Relaxed structures from a DFT study of a Si vacancy near the interface of HfO2/SiO2 on Si0.75Ge0.25(001) strained to Si

They can include metastable forms and reference structures, such as a clean host or a free molecule. Learned potentials proposed many of the starting structures, and made any amorphous part.

A periodic cell (Ge22H4Hf33O130Si99), relaxed in r2SCAN:
288
Lattice="10.8885 0 0 0 10.8885 0 1.0626 -0.3853 38.1647" pbc="T T T"
O 2.816 2.749 0.09
O 8.283 8.118 0.137
Si 4.026 3.842 0.231
Si 9.452 9.25 0.208
Si 1.568 1.731 0.33
Si 1.974 7.038 0.295
Si 4.042 9.373 0.298
Si 7.176 6.961 0.402
Si 7.477 1.78 0.49
Si 9.112 3.548 0.497
Si 0.214 8.11 1.506
Ge 2.792 0.037 1.555
Si 8.482 0.027 1.643
Si 5.649 2.747 1.616
Si 3.039 5.484 1.645
Ge 5.557 8.153 1.641
Ge 8.263 5.364 1.74
Ge 10.923 2.726 1.774
Si 4.263 1.354 2.947
Ge 1.524 4.187 3.005
Si 9.77 6.761 2.964
Si 1.484 9.496 2.981
Ge 6.988 9.588 2.979
Si 4.3 6.78 3.124
Si 9.729 1.268 3.189
Si 6.88 4.063 3.151
Si 5.576 0.016 4.381
Ge 2.898 2.71 4.365
Si 0.157 5.479 4.44
Ge 8.366 8.126 4.354
Si 2.872 8.171 4.384
Si 8.306 2.683 4.45
Si 5.609 5.442 4.533
Si 0.218 10.812 4.484
Si 1.558 1.338 5.811
Si 6.929 1.334 5.779
Si 4.213 4.073 5.807
Si 9.696 4.071 5.797
Si 1.514 6.825 5.766
Si 7.003 6.804 5.838
Si 4.245 9.528 5.777
Si 9.701 9.478 5.786
Ge 8.312 -0.05 7.15
Si 2.924 0.011 7.187
Ge 5.555 2.677 7.176
Si 11.067 2.698 7.164
Ge 2.839 5.446 7.172
Si 8.37 5.447 7.193
Ge 11.029 8.119 7.198
Si 5.612 8.175 7.171
Si 9.72 1.309 8.51
Ge 6.954 4.084 8.548
Si 4.242 6.811 8.526
Si 4.231 1.33 8.634
Si 1.49 4.065 8.581
Si 9.685 6.771 8.635
Ge 1.528 9.543 8.577
Si 6.959 9.496 8.593
Ge 8.341 2.629 9.901
Si 5.546 5.457 9.895
Si 5.638 -0.018 9.976
Si 10.999 -0.026 9.957
Si 2.867 2.741 9.958
Si 11.048 5.411 9.993
Ge 2.913 8.146 9.99
Si 8.322 8.154 9.985
Si 1.462 1.371 11.248
Si 9.636 4.027 11.279
Si 4.258 4.112 11.337
Si 6.903 6.767 11.259
Si 6.994 1.319 11.388
Si 1.522 6.773 11.376
Si 4.325 9.514 11.351
Si 9.647 9.536 11.409
Ge 2.944 0.1 12.579
Si 5.805 2.892 12.65
Ge 8.032 5.172 12.597
Ge 10.916 2.627 12.681
Si 10.99 8.098 12.713
Si 2.946 5.487 12.755
Ge 5.657 8.102 12.782
Si 8.301 -0.002 12.88
Ge 1.484 4.058 13.94
Si 1.565 9.544 13.921
Si 9.524 6.674 13.985
Si 4.377 1.433 14.071
Si 9.516 1.447 14.312
Si 4.368 6.7 14.253
Ge 7.002 9.473 14.357
Si 2.651 2.512 15.236
Si 10.796 5.21 15.242
Si 0.478 0.202 15.363
O 7.05 4.165 15.42
Si 3.264 8.681 15.358
Si 5.028 10.416 15.373
Si 6.063 5.497 15.628
Si 8.231 7.777 15.628
O 1.607 1.338 15.703
Si 8.373 3.194 15.793
O 9.712 4.149 15.924
O 7.045 6.728 16.014
H 0.656 5.953 16.283
O 3.066 3.302 16.596
H 5.269 -0.086 16.796
O 2.495 8.626 16.84
O 11.217 10.268 16.782
O 5.164 5.254 16.953
O 8.965 8.06 17.079
Si 1.305 9.338 17.709
Si 7.896 2.729 18.101
Si 2.58 3.353 18.135
O 1.064 3.962 18.23
O 10.018 5.891 18.192
O 6.417 3.396 18.323
Si 5.296 4.562 18.394
Si 9.805 7.488 18.355
O 11.248 8.215 18.39
O 2.665 1.854 18.705
O 9.259 3.429 18.72
Si 10.518 4.482 18.837
O 7.658 1.327 18.886
O 3.785 4.178 18.87
O 2.004 10.208 18.881
O 5.932 5.568 19.491
Si 2.075 0.727 19.682
O 9.013 7.758 19.776
O 0.567 1.238 20.028
O 6.697 10.052 20.074
Si 7.565 0.536 20.303
O 10.772 4.747 20.4
O 9.133 0.236 20.651
O 2.944 0.586 21.03
Si 6.408 5.178 20.994
Si 10.408 1.023 21.215
O 7.856 4.529 21.252
Si 9.219 7.998 21.373
Hf 6.032 8.795 21.421
O 7.028 1.265 21.648
O 5.31 4.14 21.622
O 6.407 6.658 21.681
O 10.398 8.95 21.735
O 3.291 5.759 21.817
O 10.072 2.419 22.047
Hf 9.742 4.465 21.995
O 4.187 8.233 22.045
O 9.34 6.588 22.226
O 7.877 8.583 22.194
O 2.85 3.154 22.325
O 1.585 7.698 22.296
Si 3.905 4.361 22.356
O 11.084 0.282 22.492
Si 3.048 7.186 22.523
O 5.447 10.27 22.677
Hf 3.143 1.042 22.939
O 11.314 4.83 23.307
Hf 0.723 9.23 23.271
O 2.615 9.955 23.43
Hf 7.607 6.646 23.49
Hf 6.6 0.886 23.581
O 4.912 1.956 23.69
O 1.599 1.824 23.898
O 3.86 4.594 24.013
O 6.494 5.015 23.975
Hf 10.453 1.54 24.11
O 8.421 1.989 24.096
O 8.884 4.873 24.104
O 3.377 7.204 24.196
O 5.911 7.622 24.211
Hf 4.481 9.202 24.25
Hf 1.86 3.837 24.335
O 11.49 7.829 24.807
Hf 10.451 6.039 24.893
O 8.758 7.46 24.943
O 10.654 10.601 24.88
O 6.246 10.188 24.985
Hf 5.062 5.93 25.139
O 3.728 0.354 25.19
Hf 7.521 3.607 25.158
O 11.006 3.08 25.411
O 6.599 1.69 25.641
O 1.4 5.486 25.629
Hf 4.563 2.203 25.842
O 2.735 3.011 26.052
O 5.607 4.017 26.084
Hf 2.185 7.326 26.157
O 3.74 8.789 26.156
O 6.719 6.279 26.48
O 3.783 6.032 26.661
O 8.622 9.767 26.657
O 9.803 5.996 26.764
Hf 6.844 -0.23 26.856
Hf 8.315 7.591 26.935
Hf 10.541 10.416 26.934
O 1.469 0.777 26.993
O 1.304 9.122 27.013
Hf 3.041 10.483 27.039
O 8.011 3.758 27.051
O 9.933 1.448 27.17
Hf 0.952 2.715 27.306
O 4.71 0.905 27.479
O 6.496 8.846 27.687
Hf 6.525 4.918 28.043
O 1.969 6.912 28.219
O 9.991 7.949 28.168
O 7.27 1.139 28.307
O 10.398 3.91 28.351
Hf 8.886 2.489 28.518
O 2.248 3.797 28.466
O 4.915 3.684 28.613
Hf 3.399 5.473 28.643
O 8.039 6.172 28.703
Hf 9.969 5.851 28.901
O 5.24 6.402 28.994
O 2.793 9.727 29.006
O 10.637 10.334 29.017
Hf 0.852 8.51 29.123
Hf 5.606 1.877 29.342
O 0.929 1.869 29.491
O 7.308 3.46 29.547
Hf 5.768 8.349 29.521
O 5.418 10.505 29.812
O 3.731 1.514 30.029
Hf 2.362 2.973 30.344
O 11.082 6.935 30.26
O 9.281 1.869 30.414
O 2.91 5.116 30.527
O 7.383 8.214 30.499
Hf 10.906 0.488 30.728
Hf 3.612 10.371 30.666
O 9.543 4.659 30.887
O 4.413 8.481 31.033
O 0.93 9.359 31.032
O 5.856 2.496 31.385
Hf 7.934 3.235 31.537
O 1.952 0.856 31.744
O 1.059 3.687 31.802
Si 10.579 4.499 32.108
Si 7.711 8.4 32.071
O 3.508 3.379 32.211
O 7.071 4.917 32.214
O 9.172 7.837 32.333
Hf 11.165 7.868 32.287
O 9.886 0.083 32.419
O 2.393 7.211 32.404
O 7.464 9.946 32.452
Hf 2.517 5.182 32.603
Si 4.835 2.596 32.658
O 7.814 1.699 32.774
O 11.234 5.813 32.77
O 3.208 9.834 32.849
O 6.503 7.582 32.887
O 4.259 1.113 33.027
Si 8.412 0.237 33.064
Si 2.746 0.472 33.135
O 4.721 5.94 33.077
Hf 4.052 7.949 33.103
O 9.757 3.58 33.206
Si 6.371 5.931 33.224
O 5.431 3.312 34
O 11.182 8.711 34.085
O 1.914 0.774 34.45
O 2.438 5.177 34.565
O 7.174 5.829 34.642
O 8.262 0.05 34.688
Si 9.969 3.422 34.868
O 3.414 7.59 34.962
O 11.496 2.875 35.21
O 8.778 2.49 35.406
O 9.623 4.898 35.414
O 9.246 7.451 35.391
O 3.476 2.524 35.479
Si 5.103 2.779 35.524
Si 10.745 8.119 35.514
O 6.184 1.546 35.648
Si 1.942 1.948 35.579
Si 8.473 6.044 35.606
Si 2.435 6.428 35.587
Si 7.796 1.221 35.699
O 11.815 6.959 35.866
O 5.429 3.759 36.791
O 10.794 9.181 36.777
O 1.838 1.251 37.039
O 2.832 5.845 37.058
O 7.849 5.963 37.105
O 8.107 0.751 37.205
H 10.675 3.601 37.344
H 5.763 9.565 37.261
O 3.988 7.895 37.982

A periodic cell (Ge22H4Hf33O130Si99, charge -2), relaxed in r2SCAN:
288
Lattice="10.8885 0 0 0 10.8885 0 1.0626 -0.3853 38.1647" pbc="T T T"
O 2.805 2.752 0.053
O 8.277 8.123 0.098
Si 4.015 3.842 0.24
Si 9.445 9.255 0.217
Si 1.562 1.733 0.338
Si 1.966 7.043 0.311
Si 4.034 9.373 0.309
Si 7.172 6.971 0.409
Si 7.466 1.782 0.504
Si 9.102 3.55 0.503
Si 0.204 8.116 1.517
Ge 2.785 0.039 1.563
Si 5.633 2.746 1.62
Si 8.471 0.028 1.655
Ge 8.261 5.375 1.741
Si 3.028 5.484 1.655
Ge 5.553 8.158 1.652
Ge 10.919 2.732 1.779
Si 4.25 1.357 2.965
Ge 1.517 4.188 3.024
Si 9.764 6.77 2.983
Si 1.475 9.501 2.994
Ge 6.981 9.591 3.001
Si 6.87 4.07 3.142
Si 4.295 6.78 3.133
Si 9.72 1.274 3.197
Si 5.566 0.02 4.402
Ge 2.888 2.712 4.392
Ge 8.36 8.132 4.382
Si 2.866 8.174 4.394
Si 8.29 2.696 4.451
Si 5.606 5.438 4.538
Si 0.152 5.486 4.46
Si 0.207 10.819 4.497
Si 1.536 1.343 5.836
Si 6.918 1.353 5.788
Si 4.213 4.078 5.824
Si 9.677 4.077 5.808
Si 1.516 6.832 5.787
Si 4.237 9.523 5.798
Si 9.691 9.497 5.813
Si 6.994 6.796 5.852
Si 2.914 0.015 7.202
Ge 8.295 -0.02 7.169
Ge 5.551 2.688 7.203
Si 11.036 2.709 7.186
Si 8.358 5.449 7.218
Ge 2.846 5.45 7.195
Ge 11.02 8.125 7.215
Si 5.607 8.161 7.189
Si 9.673 1.352 8.561
Si 1.474 4.074 8.587
Ge 6.949 4.092 8.594
Si 4.266 6.786 8.573
Ge 1.518 9.549 8.596
Si 6.949 9.503 8.592
Si 4.218 1.332 8.652
Si 9.679 6.781 8.658
Si 5.643 -0.013 9.981
Si 10.971 -0.01 9.958
Ge 8.304 2.662 10.007
Si 2.856 2.764 9.961
Si 5.566 5.442 9.985
Si 11.035 5.403 10.012
Ge 2.915 8.138 9.993
Si 8.3 8.171 9.989
Si 1.436 1.386 11.233
Si 6.983 6.758 11.314
Si 4.31 9.521 11.345
Si 4.284 4.02 11.389
Si 9.578 4.138 11.357
Si 1.525 6.774 11.38
Si 9.634 9.55 11.415
Si 6.886 1.349 11.452
Ge 2.886 0.078 12.561
Ge 10.898 2.667 12.657
Si 2.963 5.461 12.727
Si 11.027 8.144 12.715
Si 5.754 2.853 12.848
Ge 8.041 5.249 12.825
Ge 5.661 8.11 12.764
Si 8.26 0.016 12.868
Ge 1.496 4.057 13.935
Si 1.567 9.55 13.91
Si 4.296 1.349 14.005
Si 9.615 6.761 13.959
Si 4.383 6.679 14.223
Si 9.513 1.456 14.28
Ge 6.991 9.478 14.364
Si 2.637 2.467 15.207
Si 10.83 5.249 15.228
Si 0.462 0.205 15.347
Si 3.265 8.651 15.33
Si 4.991 10.392 15.351
O 7.061 4.102 15.548
Si 6.124 5.478 15.562
Si 8.273 7.79 15.593
O 1.541 1.37 15.761
Si 8.432 3.196 15.76
O 9.742 4.188 15.936
O 7.119 6.697 15.97
H 0.708 5.922 16.306
O 3.104 3.266 16.567
H 5.197 -0.086 16.778
O 2.486 8.604 16.831
O 11.201 10.259 16.778
O 5.215 5.283 16.922
O 8.95 8.067 17.102
Si 1.303 9.331 17.677
Si 7.952 2.732 18.067
Si 2.629 3.352 18.095
O 1.114 3.968 18.239
O 10.041 5.897 18.218
Si 5.346 4.573 18.34
Si 9.813 7.494 18.341
O 6.484 3.419 18.357
O 11.25 8.231 18.416
O 2.701 1.868 18.721
O 9.307 3.42 18.752
O 3.839 4.173 18.833
Si 10.559 4.48 18.813
O 7.699 1.337 18.893
O 2.01 10.207 18.861
O 5.939 5.584 19.481
Si 2.088 0.724 19.646
O 9.025 7.75 19.79
O 0.58 1.239 20.015
O 6.721 10.059 20.081
Si 7.587 0.549 20.293
O 10.811 4.745 20.395
O 9.144 0.231 20.688
O 2.942 0.577 21.017
Si 6.41 5.173 20.967
Si 10.434 1.023 21.203
O 7.862 4.544 21.271
Si 9.229 7.99 21.373
Hf 6.048 8.781 21.389
O 7.035 1.271 21.644
O 5.318 4.136 21.618
O 6.4 6.645 21.685
O 3.295 5.758 21.819
O 10.385 8.956 21.773
Hf 9.764 4.466 21.956
O 10.092 2.415 22.052
O 4.202 8.232 22.064
O 9.364 6.584 22.243
O 7.875 8.559 22.193
O 2.849 3.156 22.317
Si 3.912 4.357 22.343
O 1.596 7.704 22.294
O 11.129 0.29 22.482
Si 3.056 7.184 22.521
O 5.479 10.247 22.666
Hf 3.137 1.041 22.909
O 11.318 4.825 23.306
Hf 0.737 9.237 23.27
O 2.635 9.956 23.431
Hf 7.609 6.621 23.47
Hf 6.607 0.879 23.559
O 4.913 1.939 23.673
O 1.613 1.829 23.904
O 3.869 4.582 24.008
O 6.494 4.996 23.982
Hf 10.464 1.546 24.091
O 8.43 1.98 24.098
O 8.886 4.865 24.113
O 3.378 7.193 24.197
O 5.917 7.602 24.221
Hf 4.499 9.191 24.235
Hf 1.867 3.838 24.328
O 11.494 7.834 24.806
Hf 10.452 6.041 24.875
O 8.751 7.453 24.934
O 10.661 10.607 24.873
O 6.251 10.181 24.981
Hf 5.066 5.92 25.139
O 3.734 0.351 25.201
Hf 7.53 3.6 25.153
O 11.01 3.075 25.409
O 6.599 1.686 25.631
O 1.399 5.487 25.624
Hf 4.562 2.197 25.821
O 2.738 3.016 26.055
O 5.613 4.011 26.097
O 3.744 8.785 26.15
Hf 2.189 7.326 26.152
O 6.718 6.281 26.486
O 3.783 6.027 26.66
O 8.628 9.768 26.651
Hf 6.849 -0.225 26.844
O 9.808 6.002 26.755
Hf 8.319 7.588 26.922
Hf 10.548 10.418 26.925
O 1.476 0.776 26.994
O 1.309 9.124 27.01
Hf 3.052 10.482 27.032
O 8.016 3.758 27.051
O 9.939 1.448 27.173
Hf 0.959 2.716 27.299
O 4.718 0.916 27.479
O 6.496 8.856 27.684
Hf 6.528 4.917 28.04
O 1.974 6.916 28.216
O 9.995 7.952 28.161
O 7.275 1.142 28.303
O 10.404 3.913 28.344
Hf 8.892 2.492 28.515
O 2.247 3.803 28.465
O 4.913 3.702 28.631
Hf 3.405 5.475 28.644
O 8.045 6.171 28.699
Hf 9.975 5.854 28.891
O 5.243 6.412 28.992
O 2.799 9.728 29.007
O 10.641 10.336 29.012
Hf 0.855 8.512 29.12
Hf 5.607 1.881 29.336
O 0.932 1.872 29.489
O 7.311 3.46 29.544
Hf 5.767 8.357 29.515
O 5.424 10.517 29.816
O 3.731 1.519 30.022
Hf 2.363 2.979 30.34
O 11.086 6.936 30.252
O 9.286 1.872 30.41
O 2.908 5.121 30.526
O 7.383 8.219 30.492
Hf 10.908 0.49 30.724
Hf 3.616 10.379 30.666
O 9.546 4.661 30.879
O 4.417 8.489 31.03
O 0.927 9.36 31.03
O 5.854 2.503 31.38
Hf 7.935 3.239 31.536
O 1.953 0.855 31.737
O 1.058 3.686 31.799
Si 10.578 4.5 32.104
Si 7.713 8.4 32.064
O 3.507 3.381 32.207
O 7.07 4.922 32.204
O 9.174 7.834 32.317
Hf 11.167 7.871 32.292
O 9.886 0.088 32.414
O 2.394 7.214 32.4
O 7.47 9.945 32.446
Hf 2.516 5.183 32.607
Si 4.835 2.599 32.657
O 7.811 1.696 32.757
O 11.236 5.814 32.764
O 3.206 9.835 32.845
O 6.506 7.583 32.879
O 4.259 1.111 33.008
Si 8.413 0.239 33.063
Si 2.744 0.474 33.133
O 4.723 5.944 33.069
Hf 4.051 7.951 33.106
O 9.751 3.584 33.197
Si 6.373 5.933 33.222
O 5.43 3.313 33.996
O 11.171 8.722 34.078
O 1.909 0.776 34.441
O 2.446 5.186 34.561
O 7.175 5.83 34.634
O 8.258 0.055 34.682
Si 9.966 3.425 34.869
O 3.414 7.593 34.955
O 11.496 2.878 35.188
O 8.769 2.492 35.383
O 9.62 4.905 35.4
O 9.242 7.455 35.369
O 3.472 2.524 35.452
Si 5.099 2.782 35.529
Si 10.738 8.129 35.516
O 6.18 1.546 35.632
Si 1.939 1.948 35.581
Si 8.47 6.05 35.612
Si 2.433 6.433 35.595
Si 7.793 1.223 35.705
O 11.808 6.961 35.833
O 5.424 3.763 36.784
O 10.797 9.184 36.772
O 1.833 1.252 37.031
O 2.82 5.855 37.059
O 7.843 5.971 37.099
O 8.111 0.757 37.2
H 10.646 3.574 37.332
H 5.748 9.561 37.263
O 3.984 7.892 37.974

A periodic cell (Ge22H4Hf33O130Si99, charge -3, net moment 1 μB), relaxed in r2SCAN:
288
Lattice="10.8885 0 0 0 10.8885 0 1.0626 -0.3853 38.1647" pbc="T T T"
O 2.823 2.771 0.07
O 8.288 8.141 0.111
Si 4.032 3.864 0.232
Si 9.459 9.27 0.205
Si 1.581 1.749 0.339
Si 1.981 7.055 0.301
Si 4.049 9.388 0.287
Si 7.186 6.984 0.405
Si 7.482 1.795 0.494
Si 9.121 3.565 0.489
Ge 2.807 0.056 1.547
Si 0.221 8.133 1.501
Si 8.493 0.047 1.644
Si 5.654 2.768 1.607
Si 3.049 5.505 1.647
Ge 5.567 8.179 1.634
Ge 8.284 5.39 1.727
Ge 10.935 2.753 1.77
Si 4.27 1.375 2.945
Ge 1.534 4.21 3.007
Si 9.783 6.788 2.965
Si 1.494 9.52 2.972
Ge 6.996 9.61 2.979
Si 6.893 4.09 3.126
Si 4.314 6.804 3.117
Si 9.74 1.295 3.181
Si 5.585 0.04 4.379
Ge 2.907 2.732 4.366
Si 8.313 2.716 4.43
Si 0.172 5.507 4.44
Si 2.884 8.198 4.372
Ge 8.374 8.15 4.356
Si 5.63 5.463 4.513
Si 0.23 10.841 4.471
Si 1.555 1.365 5.81
Si 6.941 1.373 5.757
Si 4.236 4.102 5.787
Si 9.698 4.098 5.784
Si 7.013 6.817 5.832
Si 1.536 6.856 5.759
Si 4.254 9.546 5.774
Si 9.708 9.521 5.774
Ge 8.316 -0.001 7.133
Si 2.931 0.039 7.174
Ge 5.577 2.715 7.16
Si 11.059 2.732 7.16
Ge 2.874 5.476 7.155
Si 8.38 5.468 7.192
Si 5.621 8.182 7.164
Ge 11.035 8.153 7.172
Si 9.689 1.372 8.523
Si 1.512 4.103 8.544
Si 4.279 6.807 8.548
Si 4.247 1.365 8.602
Ge 6.966 4.11 8.563
Si 9.7 6.812 8.614
Si 6.967 9.526 8.554
Ge 1.529 9.57 8.556
Si 5.658 0.017 9.929
Si 10.986 0.013 9.917
Si 2.907 2.804 9.915
Si 11.077 5.448 9.949
Si 8.313 8.189 9.949
Ge 8.314 2.67 9.972
Si 5.587 5.462 9.954
Ge 2.914 8.159 9.959
Si 1.489 1.412 11.149
Si 9.626 4.171 11.253
Si 6.997 6.778 11.283
Si 4.32 9.552 11.278
Si 6.887 1.356 11.425
Si 4.326 4.046 11.379
Si 1.537 6.799 11.368
Si 9.641 9.568 11.368
Ge 2.905 0.105 12.504
Ge 10.967 2.716 12.528
Ge 8.104 5.254 12.74
Si 3.008 5.504 12.709
Ge 5.646 8.146 12.697
Si 11.007 8.167 12.692
Si 8.259 0.003 12.828
Si 5.795 2.869 12.848
Si 1.546 9.612 13.842
Ge 1.512 4.103 13.874
Si 9.574 6.791 13.942
Si 4.298 1.373 13.964
Si 9.544 1.543 14.079
Si 4.399 6.765 14.219
Ge 6.954 9.448 14.347
Si 11.308 0.293 15.242
Si 2.631 2.501 15.152
Si 10.848 5.297 15.171
Si 3.211 8.725 15.301
Si 4.972 10.427 15.328
Si 8.461 3.311 15.419
O 7.166 4.352 15.513
Si 6.355 5.8 15.547
Si 8.048 7.591 15.572
O 1.528 1.413 15.707
O 9.779 4.208 15.844
H 0.72 5.963 16.258
O 3.108 3.303 16.502
O 11.08 10.326 16.644
H 5.2 -0.048 16.748
O 8.135 2.298 16.681
O 2.369 8.673 16.768
O 5.508 5.679 16.973
O 8.671 7.836 17.131
Si 1.167 9.418 17.583
Si 2.661 3.432 18.04
Si 7.888 2.734 18.209
O 1.129 4.007 18.205
O 10.075 5.897 18.23
O 6.513 3.588 18.283
Si 5.419 4.775 18.295
Si 9.699 7.466 18.332
O 11.067 8.333 18.284
O 3.881 4.342 18.65
O 2.75 1.973 18.73
O 9.29 3.437 18.699
O 1.877 10.329 18.738
Si 10.564 4.468 18.815
O 7.528 1.454 19.112
O 5.934 5.676 19.544
Si 2.074 0.8 19.594
O 8.987 7.722 19.813
O 0.598 1.352 20.027
O 6.733 10.032 20.137
Si 7.599 0.507 20.4
O 10.797 4.679 20.4
O 9.198 0.219 20.598
O 2.947 0.545 20.934
Si 6.409 5.172 21.004
Si 10.448 1.028 21.196
O 7.852 4.496 21.227
Si 9.205 7.96 21.403
Hf 6.036 8.761 21.457
O 5.309 4.115 21.6
O 7.142 1.172 21.794
O 3.271 5.716 21.826
O 6.418 6.62 21.755
O 10.373 8.918 21.792
Hf 9.737 4.438 21.973
O 4.185 8.184 22.003
O 10.056 2.384 22.07
O 9.334 6.543 22.247
O 7.875 8.543 22.241
O 2.851 3.116 22.267
Si 3.905 4.32 22.339
O 1.594 7.684 22.297
O 11.145 0.266 22.453
Si 3.054 7.153 22.521
O 5.433 10.227 22.709
Hf 3.15 1.004 22.837
O 11.298 4.789 23.293
Hf 0.743 9.215 23.282
O 2.647 9.948 23.431
Hf 7.602 6.606 23.539
Hf 6.609 0.81 23.675
O 4.882 1.872 23.654
O 1.647 1.782 23.887
O 3.867 4.521 24.005
O 6.479 4.961 23.991
Hf 10.473 1.511 24.101
O 8.873 4.841 24.126
O 8.448 1.95 24.175
O 3.384 7.156 24.184
O 5.902 7.58 24.242
Hf 1.851 3.803 24.313
Hf 4.481 9.174 24.303
O 11.498 7.816 24.814
Hf 10.45 6.016 24.881
O 8.784 7.445 24.945
O 10.695 10.578 24.876
O 6.312 10.1 25.004
Hf 7.514 3.567 25.179
Hf 5.049 5.885 25.153
O 3.826 0.25 25.281
O 11.023 3.025 25.399
O 6.547 1.67 25.635
O 1.405 5.453 25.588
Hf 4.516 2.205 25.804
O 2.703 3.019 26.047
O 5.59 3.984 26.122
Hf 2.16 7.284 26.185
O 3.707 8.685 26.16
O 6.745 6.235 26.461
O 3.765 5.98 26.674
O 8.636 9.754 26.694
O 9.86 5.96 26.762
Hf 8.354 7.607 26.948
Hf 10.545 10.384 26.939
Hf 6.704 10.596 26.921
O 1.546 0.743 27.06
O 8.013 3.726 27.065
O 1.323 9.093 27.055
Hf 3.146 10.413 27.103
O 9.982 1.422 27.19
Hf 0.981 2.658 27.309
O 4.651 1.141 27.54
O 6.695 8.684 27.747
Hf 6.549 4.937 28.053
O 1.943 6.857 28.237
O 10.025 7.915 28.176
O 7.261 1.127 28.314
O 10.411 3.866 28.364
Hf 8.886 2.446 28.51
O 2.267 3.754 28.488
O 4.921 3.784 28.705
Hf 3.423 5.44 28.666
O 8.081 6.129 28.716
Hf 10.011 5.816 28.883
O 5.237 6.433 28.99
O 10.638 10.309 29.033
Hf 0.862 8.491 29.144
O 2.787 9.686 29.087
Hf 5.596 1.918 29.309
O 0.933 1.843 29.537
O 7.316 3.443 29.548
Hf 5.777 8.362 29.497
O 5.428 10.506 29.773
O 3.755 1.517 30.094
O 11.081 6.912 30.286
O 9.271 1.842 30.421
Hf 2.361 2.953 30.366
O 2.886 5.109 30.548
O 7.364 8.187 30.53
Hf 10.901 0.462 30.739
Hf 3.648 10.374 30.696
O 9.55 4.629 30.902
O 4.452 8.497 31.079
O 0.891 9.341 31.065
O 5.859 2.515 31.398
Hf 7.93 3.223 31.528
O 1.954 0.831 31.768
O 1.061 3.665 31.833
Si 10.579 4.476 32.125
Si 7.698 8.391 32.09
O 3.503 3.374 32.24
O 7.086 4.92 32.219
Hf 11.15 7.844 32.293
O 9.882 0.086 32.447
O 2.393 7.202 32.413
O 9.159 7.83 32.363
O 7.458 9.942 32.464
Hf 2.508 5.172 32.613
Si 4.839 2.596 32.666
O 7.805 1.696 32.785
O 11.23 5.791 32.792
O 6.501 7.578 32.927
O 3.221 9.826 32.884
O 4.267 1.11 33.042
Si 8.404 0.236 33.074
O 4.727 5.926 33.086
Hf 4.06 7.938 33.103
Si 2.753 0.463 33.154
O 9.757 3.565 33.227
Si 6.376 5.921 33.234
O 5.439 3.312 34.008
O 11.186 8.707 34.088
O 1.922 0.771 34.468
O 2.441 5.177 34.579
O 8.246 0.048 34.699
O 7.182 5.811 34.651
Si 9.97 3.416 34.883
O 3.42 7.588 34.973
O 11.5 2.872 35.216
O 8.778 2.486 35.419
O 9.628 4.894 35.428
O 9.253 7.447 35.391
O 3.478 2.532 35.48
Si 5.105 2.79 35.532
Si 10.751 8.121 35.518
Si 1.948 1.95 35.59
Si 8.478 6.042 35.615
Si 2.44 6.431 35.597
Si 7.792 1.22 35.713
O 6.18 1.552 35.665
O 11.818 6.96 35.873
O 5.434 3.781 36.785
O 10.802 9.194 36.767
O 1.846 1.256 37.046
O 2.836 5.851 37.067
O 7.85 5.975 37.108
O 8.111 0.747 37.212
H 5.759 9.572 37.238
H 10.68 3.6 37.33
O 3.995 7.907 37.969
